Relaxed point defects in Zr2ScN3 (C2/m)

Each is one defect in a periodic cell, named by the atoms that it adds and removes. Nearby atoms may have rearranged, and its site needn't be the most stable one. Unless it was free, the lattice is the bulk crystal's, which may come from another functional.

One N vacancy (N35Sc12Zr24), relaxed in r2SCAN:
71
Lattice="0 9.6626 0 -6.5036 -4.8313 -5.2662 -3.7143 0 10.5302" pbc="T T T"
Zr -6.503 4.831 -5.226
N -5.564 -3.196 -3.985
N -5.564 3.196 -3.985
N -5.574 0 -3.946
Zr -4.594 4.831 -2.684
Zr -4.662 -1.657 -2.625
Zr -7.423 0 -2.626
Zr -4.662 1.657 -2.625
N -6.51 -1.617 -1.297
N -3.707 0 -1.331
N -6.51 1.617 -1.297
N -3.715 3.21 -1.29
N -3.715 6.453 -1.29
Sc -5.538 -3.161 0.041
Sc -8.351 -1.626 -0.012
Zr -5.58 0 -0.013
Sc -8.351 1.626 -0.012
Sc -2.78 1.608 0.001
Sc -5.538 3.161 0.041
Sc -0.002 3.208 0.002
Zr -2.802 4.831 -0.005
Sc -0.002 6.454 0.002
Sc -2.78 8.055 0.001
N -7.421 -3.208 1.302
N -4.638 -1.616 1.306
N -7.445 0 1.324
N -1.885 0 1.291
N -4.638 1.616 1.306
N -7.421 3.208 1.302
N -1.849 3.213 1.299
N -4.649 4.831 1.316
N -1.849 6.45 1.299
Zr -9.282 -3.199 2.626
Zr -6.505 -1.641 2.63
Zr -3.694 0 2.635
Zr -6.505 1.641 2.63
Zr -0.941 1.647 2.616
Zr -9.282 3.199 2.626
Zr -3.705 3.202 2.636
Zr -6.491 4.831 2.608
Zr -3.705 6.461 2.636
Zr -0.941 8.016 2.616
N -8.355 4.831 3.938
N -8.368 -1.608 3.961
N -5.571 0 3.952
N -8.368 1.608 3.961
N -2.808 1.625 3.968
N -5.583 3.212 3.96
N -2.777 4.831 3.959
N -5.583 6.45 3.96
N -2.808 8.037 3.968
Sc -7.438 -3.218 5.265
Zr -7.438 0 5.264
Zr -1.911 0 5.314
Sc -4.64 1.618 5.259
Sc -7.438 3.218 5.265
Zr -4.653 4.831 5.264
Sc -4.64 8.045 5.259
N -6.5 -1.613 6.568
N -3.744 0 6.582
N -6.5 1.613 6.568
N -3.708 3.211 6.572
N -6.506 4.831 6.56
N -3.708 6.451 6.572
Zr -5.569 0 7.897
Zr -5.589 3.208 7.897
Zr -2.787 4.831 7.892
Zr -5.589 6.454 7.897
N -4.647 1.615 9.222
N -4.632 4.831 9.207
N -4.647 8.048 9.222
